Relaxed structures from a DFT study of these cases:
- tricarbonyl(1,3-cyclohexadiene)ruthenium adsorbed on a full inhibitor layer of bis(dimethylamino)dimethylsilane (bound by SiMe2(NMe2)2 → SiC6H17N2* + ½ H2; 1.9 per nm²) on bare Ru(0001)
- the reaction Ru(chd)(CO)3 → Ru(chd)(CO)2* + CO* (Ru(chd)(CO)3 = tricarbonyl(1,3-cyclohexadiene)ruthenium) at a full inhibitor layer of bis(dimethylamino)dimethylsilane (bound by SiMe2(NMe2)2 → SiC6H17N2* + ½ H2; 1.9 per nm²) on bare Ru(0001)
- the reaction Ru(chd)(CO)3 → Ru(chd)(CO)3* (between the inhibitors; Ru(chd)(CO)3 = tricarbonyl(1,3-cyclohexadiene)ruthenium) at a full inhibitor layer of bis(dimethylamino)dimethylsilane (bound by SiMe2(NMe2)2 → SiC6H17N2* + ½ H2; 1.9 per nm²) on bare Ru(0001)
- the reaction Ru(chd)(CO)3 → C9H7O3Ru* + H* (by C-H scission; Ru(chd)(CO)3 = tricarbonyl(1,3-cyclohexadiene)ruthenium) at a full inhibitor layer of bis(dimethylamino)dimethylsilane (bound by SiMe2(NMe2)2 → SiC6H17N2* + ½ H2; 1.9 per nm²) on bare Ru(0001)
- the reaction [C6H17N2Si]* + Ru(chd)(CO)3 → [C6H17N2Si]Ru(chd)(CO)2* + CO (Ru(chd)(CO)3 = tricarbonyl(1,3-cyclohexadiene)ruthenium) at a full inhibitor layer of bis(dimethylamino)dimethylsilane (bound by SiMe2(NMe2)2 → SiC6H17N2* + ½ H2; 1.9 per nm²) on bare Ru(0001)
- tricarbonyl(1,3-cyclohexadiene)ruthenium adsorbed on a full inhibitor layer of bis(dimethylamino)dimethylsilane (bound by SiMe2(NMe2)2 → SiC6H17N2* + ½ H2; 1.9 per nm²), less one molecule per cell, on bare Ru(0001)
- the reaction Ru(chd)(CO)3 → Ru(chd)(CO)2* + CO* (Ru(chd)(CO)3 = tricarbonyl(1,3-cyclohexadiene)ruthenium) at a full inhibitor layer of bis(dimethylamino)dimethylsilane (bound by SiMe2(NMe2)2 → SiC6H17N2* + ½ H2; 1.9 per nm²), less one molecule per cell, on bare Ru(0001)

They can include metastable forms and reference structures, such as a clean host or a free molecule. Learned potentials proposed many of the starting structures, and made any amorphous part.

A slab (C21H42N4O3Ru101Si2), relaxed in r2SCAN+rVV10 with the first 50 atoms held:
173
Lattice="13.485 0 0 -6.7425 11.6784 0 0 0 27.5" pbc="T T F"
Ru 0 1.557 6
Ru 2.697 1.557 6
Ru 5.394 1.557 6
Ru 8.091 1.557 6
Ru 10.788 1.557 6
Ru -1.349 3.893 6
Ru 1.348 3.893 6
Ru 4.045 3.893 6
Ru 6.742 3.893 6
Ru 9.439 3.893 6
Ru -2.697 6.229 6
Ru 0 6.229 6
Ru 2.697 6.229 6
Ru 5.394 6.229 6
Ru 8.091 6.229 6
Ru -4.046 8.564 6
Ru -1.349 8.564 6
Ru 1.348 8.564 6
Ru 4.045 8.564 6
Ru 6.742 8.564 6
Ru -5.394 10.9 6
Ru -2.697 10.9 6
Ru 0 10.9 6
Ru 2.697 10.9 6
Ru 5.394 10.9 6
Ru 1.348 0.779 8.126
Ru 4.045 0.779 8.126
Ru 6.742 0.779 8.126
Ru 9.439 0.779 8.126
Ru 12.136 0.779 8.126
Ru 0 3.114 8.126
Ru 2.697 3.114 8.126
Ru 5.394 3.114 8.126
Ru 8.091 3.114 8.126
Ru 10.788 3.114 8.126
Ru -1.349 5.45 8.126
Ru 1.348 5.45 8.126
Ru 4.045 5.45 8.126
Ru 6.742 5.45 8.126
Ru 9.439 5.45 8.126
Ru -2.697 7.786 8.126
Ru 0 7.786 8.126
Ru 2.697 7.786 8.126
Ru 5.394 7.786 8.126
Ru 8.091 7.786 8.126
Ru -4.046 10.121 8.126
Ru -1.349 10.121 8.126
Ru 1.348 10.121 8.126
Ru 4.045 10.121 8.126
Ru 6.742 10.121 8.126
Ru 8.083 1.545 10.224
Ru 10.808 1.562 10.227
Ru 9.448 3.883 10.245
Ru -2.698 6.219 10.246
Ru 5.399 6.215 10.245
Ru 8.087 6.226 10.238
Ru -4.056 8.575 10.245
Ru -1.335 8.572 10.248
Ru 1.342 8.564 10.218
Ru 6.741 8.562 10.245
Ru -5.396 10.902 10.234
Ru -2.708 10.906 10.216
Ru -0.005 1.566 10.268
Ru 2.692 1.566 10.254
Ru 5.385 1.561 10.258
Ru -1.339 3.878 10.254
Ru 1.349 3.887 10.263
Ru 4.056 3.891 10.259
Ru 6.727 3.901 10.266
Ru 0.005 6.247 10.254
Ru 2.705 6.23 10.264
Ru 4.033 8.567 10.263
Ru -0.011 10.88 10.265
Ru 2.692 10.899 10.25
Ru 5.394 10.911 10.25
Ru 4.043 0.742 12.281
Ru 1.391 0.769 12.284
Ru 6.719 0.759 12.295
Ru 9.419 0.764 12.31
Ru 2.686 3.108 12.283
Ru 8.1 3.106 12.257
Ru 10.74 3.08 12.338
Ru -1.351 5.429 12.273
Ru 9.429 5.429 12.261
Ru 1.357 5.453 12.27
Ru 4.036 5.456 12.35
Ru -2.769 7.745 12.311
Ru 2.71 7.78 12.334
Ru 5.396 7.817 12.264
Ru 8.087 7.825 12.265
Ru -4.056 10.139 12.278
Ru 4.101 10.104 12.291
Ru 6.757 10.079 12.264
Ru 12.172 0.736 12.371
Ru 0.022 3.143 12.4
Ru 5.399 3.098 12.372
Ru 6.781 5.484 12.372
Ru -1.388 10.134 12.362
Ru -0.053 7.763 12.492
Ru 1.347 10.157 12.533
C 1.873 11.545 13.899
C -1.505 8.048 14.029
C 1.411 8.663 13.975
H 1.131 0.788 14.425
H -1.631 4.996 14.35
C 10.456 2.829 14.47
C 3.98 5.592 14.498
O -2.468 7.387 14.456
O 2.387 8.072 14.485
N 12.49 0.61 14.644
H 7.573 2.597 14.627
N 5.497 3.061 14.63
N 6.874 5.715 14.639
N -0.202 3.44 14.709
H 0.05 5.545 14.705
H 8.973 5.874 14.744
H 5.807 7.576 14.651
H 7.577 7.708 14.689
Ru -0.317 9.418 14.654
H -6.228 10.818 14.697
H 6.484 1.228 14.783
H 4.263 1.359 14.773
H 9.66 2.139 14.763
H 3.404 2.902 14.821
H 3.973 6.639 14.798
H 4.929 10.343 14.78
H 10.235 3.794 14.934
C -0.72 4.805 14.946
H 3.048 5.188 14.894
C 0.376 0.193 14.97
H 8.344 4.238 15.003
O 8.606 0.067 15.086
C 6.643 2.266 15.089
H 1.736 4.079 15.128
C 6.719 7.127 15.058
Si 12.021 2.256 15.183
C 4.296 2.384 15.164
Si 5.439 4.776 15.18
C 8.165 5.285 15.203
C 4.868 11.3 15.318
H 3.837 11.633 15.328
H 1.47 2.368 15.463
C 1.025 3.353 15.518
H -2.554 10.939 15.747
H 0.586 0.298 16.046
H -1.013 4.952 15.996
C -1.854 10.207 16.141
H 6.753 2.296 16.183
H 6.698 7.211 16.154
H 4.313 2.34 16.263
H 8.199 5.459 16.288
H -3.303 8.651 16.314
H 6.512 0 16.375
C -0.546 10.648 16.442
H 5.202 11.14 16.351
H 0.645 7.496 16.526
H 0.82 3.597 16.568
C -0.088 8.298 16.566
C 0.416 9.62 16.679
H -1.784 7 16.762
H 1.47 9.852 16.772
C -2.468 9.052 16.891
C 11.999 2.203 17.065
C 5.528 4.727 17.061
C -1.431 7.951 17.165
H 11.115 1.653 17.396
H -0.611 1.73 17.518
H -1.566 3.212 17.479
H 4.638 4.248 17.474
H 6.401 4.208 17.463
H 5.539 5.746 17.456
H -2.886 9.43 17.834
H -1.299 7.802 18.245
